Relaxed surfaces of CMo2Cl2 (P-3m1)

Miller indices refer to the conventional cell with roughly a = 3.3 Å, c = 8.1 Å. A slab's termination, or an adsorbate's site, needn't be the most stable one. Unless it was free, the lattice is the bulk crystal's, which may come from another functional.

A (0001) slab (2 C, 4 Cl and 4 Mo atoms), relaxed in r2SCAN+rVV10:
10
Lattice="3.364 0 0 -1.682 2.9133 0 0 0 28.3341" pbc="T T F"
Cl 0 1.942 7.281
Mo 1.682 0.971 9.029
C 0 0 9.963
Mo 0 1.942 10.897
Cl 1.682 0.971 12.643
Cl 0 1.942 15.691
Mo 1.682 0.971 17.437
C 0 0 18.371
Mo 0 1.942 19.305
Cl 1.682 0.971 21.053
